Relaxed structures from a DFT study of these cases:
- MoO2Cl2 adsorbed on a full inhibitor layer of pyridine (bound by pyridine → pyridine*; 2.5 per nm²) on bare Ru(0001)
- the reaction MoO2Cl2 → MoO2Cl* + Cl* at a full inhibitor layer of pyridine (bound by pyridine → pyridine*; 2.5 per nm²) on bare Ru(0001)
- the reaction MoO2Cl2 → MoOCl2* + O* at a full inhibitor layer of pyridine (bound by pyridine → pyridine*; 2.5 per nm²) on bare Ru(0001)
- the reaction MoO2Cl2 → MoO2Cl* + Cl* at a full inhibitor layer of pyridine (bound by pyridine → pyridine*; 2.5 per nm²), less one molecule per cell, on bare Ru(0001)

They can include metastable forms and reference structures, such as a clean host or a free molecule. Learned potentials proposed many of the starting structures, and made any amorphous part.

A slab (C15Cl2H15MoN3O2Ru100), relaxed in r2SCAN+rVV10 with the first 50 atoms held:
138
Lattice="13.485 0 0 -6.7425 11.6784 0 0 0 22.5" pbc="T T F"
Ru 0 1.557 6
Ru 2.697 1.557 6
Ru 5.394 1.557 6
Ru 8.091 1.557 6
Ru 10.788 1.557 6
Ru -1.349 3.893 6
Ru 1.348 3.893 6
Ru 4.045 3.893 6
Ru 6.742 3.893 6
Ru 9.439 3.893 6
Ru -2.697 6.229 6
Ru 0 6.229 6
Ru 2.697 6.229 6
Ru 5.394 6.229 6
Ru 8.091 6.229 6
Ru -4.046 8.564 6
Ru -1.349 8.564 6
Ru 1.348 8.564 6
Ru 4.045 8.564 6
Ru 6.742 8.564 6
Ru -5.394 10.9 6
Ru -2.697 10.9 6
Ru 0 10.9 6
Ru 2.697 10.9 6
Ru 5.394 10.9 6
Ru 1.348 0.779 8.126
Ru 4.045 0.779 8.126
Ru 6.742 0.779 8.126
Ru 9.439 0.779 8.126
Ru 12.136 0.779 8.126
Ru 0 3.114 8.126
Ru 2.697 3.114 8.126
Ru 5.394 3.114 8.126
Ru 8.091 3.114 8.126
Ru 10.788 3.114 8.126
Ru -1.349 5.45 8.126
Ru 1.348 5.45 8.126
Ru 4.045 5.45 8.126
Ru 6.742 5.45 8.126
Ru 9.439 5.45 8.126
Ru -2.697 7.786 8.126
Ru 0 7.786 8.126
Ru 2.697 7.786 8.126
Ru 5.394 7.786 8.126
Ru 8.091 7.786 8.126
Ru -4.046 10.121 8.126
Ru -1.349 10.121 8.126
Ru 1.348 10.121 8.126
Ru 4.045 10.121 8.126
Ru 6.742 10.121 8.126
Ru 10.79 1.549 10.238
Ru -1.352 3.883 10.235
Ru 1.342 3.885 10.238
Ru 4.042 3.899 10.24
Ru 6.739 3.888 10.229
Ru 0.006 6.228 10.216
Ru -4.042 8.559 10.238
Ru -1.353 8.566 10.247
Ru 4.051 8.559 10.248
Ru 6.741 8.557 10.248
Ru 2.69 10.892 10.232
Ru 8.086 1.541 10.263
Ru 0.006 1.567 10.259
Ru 2.705 1.554 10.252
Ru 5.405 1.564 10.251
Ru 9.454 3.883 10.253
Ru -2.697 6.219 10.266
Ru 2.709 6.233 10.261
Ru 5.392 6.226 10.26
Ru 8.092 6.236 10.26
Ru 1.357 8.573 10.253
Ru -5.392 10.887 10.253
Ru -2.69 10.903 10.264
Ru -0.002 10.902 10.274
Ru 5.396 10.892 10.253
Ru 12.146 0.745 12.274
Ru 1.325 0.75 12.272
Ru 3.984 0.783 12.346
Ru 9.475 0.783 12.273
Ru 10.79 3.045 12.3
Ru 2.696 3.125 12.295
Ru 8.12 3.117 12.283
Ru 5.372 3.162 12.332
Ru -1.349 5.426 12.338
Ru 1.357 5.44 12.304
Ru 4.072 5.418 12.296
Ru 6.743 5.41 12.31
Ru 9.432 5.405 12.286
Ru -2.661 7.775 12.329
Ru -0.008 7.789 12.262
Ru 8.083 7.785 12.346
Ru -1.325 10.085 12.297
Ru 1.338 10.095 12.307
Ru 6.742 10.163 12.285
Ru 6.822 0.737 12.365
Ru -0.008 3.036 12.436
Ru 2.652 7.777 12.373
Ru 5.403 7.791 12.351
Ru -4.032 10.141 12.353
Ru 4.064 10.15 12.385
C 1.204 3.731 14.322
Cl 8.072 4.501 14.291
C -2.84 9.444 14.334
O 3.906 0.956 14.428
Mo 5.395 1.94 14.431
C -1.206 3.464 14.4
N 1.135 5.117 14.364
C -0.129 5.678 14.409
C -3.834 7.318 14.439
C 4.027 7.305 14.431
N -2.687 8.061 14.42
N 5.099 8.159 14.428
C 2.367 9.119 14.428
C -5.279 9.268 14.449
C 4.783 9.53 14.439
O 6.802 0.84 14.455
H 2.213 3.332 14.524
C -1.326 4.915 14.461
C 2.666 7.724 14.535
C 8.323 7.847 14.499
C 3.464 10.048 14.508
C -4.107 10.085 14.502
C 0.086 2.874 14.571
H -1.934 10.015 14.577
H 11.403 2.872 14.676
H 4.263 6.262 14.665
H 9.787 6.284 14.717
H -0.168 6.723 14.716
H 1.374 9.462 14.725
H 7.273 9.713 14.762
H 5.576 10.178 14.789
H 1.956 7.01 14.924
H 7.521 7.254 14.919
H 3.29 11.039 14.911
H -4.149 11.089 14.899
H 0.225 1.877 14.971
H -2.18 5.338 14.971
Cl 5.201 3.489 16.122
